Relaxed structures: SrFI on BiITe

In the stack, the two sheets are strained by up to about 3% to share a cell.

The stack (Bi12F22I34Sr22Te12), relaxed in r2SCAN+rVV10:
102
Lattice="13.192 0 0 -4.1733 14.8712 0 0 0 27.6122" pbc="T T F"
I 2.204 1.225 6.993
I 6.604 1.221 6.992
I 11.005 1.226 6.992
I 0.07 4.942 6.996
I 4.463 4.939 6.996
I 8.861 4.935 6.994
I -2.08 8.648 6.992
I 2.318 8.657 6.995
I 6.712 8.655 6.994
I 0.173 12.37 6.99
I 4.57 12.377 6.991
I 8.964 12.376 6.99
Bi 4.399 0 9.065
Bi 2.251 3.715 9.087
Bi 6.651 3.716 9.079
Bi 11.047 3.715 9.081
Bi 0.109 7.432 9.083
Bi 4.507 7.433 9.089
Bi 8.905 7.433 9.08
Bi 2.367 11.15 9.073
Bi -2.031 11.151 9.067
Bi 6.761 11.151 9.08
Bi 4.624 14.869 9.07
Bi 9.014 14.868 9.077
Te 0.055 2.496 10.809
Te 4.453 2.488 10.794
Te 8.857 2.503 10.793
Te 2.304 6.217 10.815
Te 6.698 6.214 10.805
Te 11.098 6.222 10.804
Te 0.154 9.946 10.789
Te 4.555 9.935 10.807
Te 8.944 9.931 10.788
Te -1.981 13.641 10.776
Te 2.422 13.662 10.775
Te 6.815 13.651 10.801
I 11.51 0.848 14.604
I 7.521 2.193 14.622
I 3.551 3.561 14.623
I -0.417 4.901 14.605
I 8.799 6.254 14.606
I 4.82 7.605 14.604
I 0.85 8.946 14.63
I 10.072 10.316 14.629
I 6.082 11.659 14.606
I 2.097 13.001 14.647
I -1.872 14.38 14.647
Sr 4.916 0.849 16.275
Sr 0.939 2.201 16.271
Sr 10.156 3.551 16.269
Sr 6.177 4.903 16.27
Sr 2.201 6.253 16.269
Sr -1.776 7.604 16.271
Sr 7.437 8.957 16.269
Sr 3.463 10.307 16.271
Sr -0.516 11.66 16.277
Sr 8.697 13.014 16.272
Sr 4.723 14.365 16.272
F 0.306 0.17 17.607
F 6.906 0.169 17.614
F 2.928 1.526 17.619
F 9.525 1.523 17.608
F 5.548 2.875 17.611
F 12.144 2.873 17.615
F 1.57 4.226 17.612
F 8.168 4.227 17.615
F 4.19 5.579 17.617
F 10.785 5.577 17.609
F 0.211 6.927 17.617
F 6.808 6.929 17.609
F 2.832 8.282 17.611
F 9.426 8.282 17.615
F -1.147 9.631 17.612
F 5.45 9.632 17.616
F 1.473 10.985 17.617
F 8.067 10.986 17.606
F -2.505 12.337 17.617
F 4.094 12.336 17.61
F 0.113 13.69 17.613
F 6.709 13.69 17.614
Sr 11.514 0.847 18.958
Sr 7.536 2.198 18.957
Sr 3.559 3.551 18.958
Sr -0.418 4.902 18.958
Sr 8.797 6.254 18.958
Sr 4.819 7.606 18.959
Sr 0.843 8.957 18.957
Sr 10.057 10.309 18.957
Sr 6.08 11.661 18.958
Sr 2.103 13.013 18.956
Sr -1.875 14.366 18.956
I 4.918 0.846 20.603
I 0.94 2.198 20.603
I 10.155 3.55 20.603
I 6.179 4.903 20.603
I 2.201 6.253 20.604
I -1.777 7.605 20.603
I 7.438 8.958 20.603
I 3.461 10.31 20.603
I -0.516 11.661 20.603
I 8.699 13.013 20.602
I 4.722 14.366 20.603
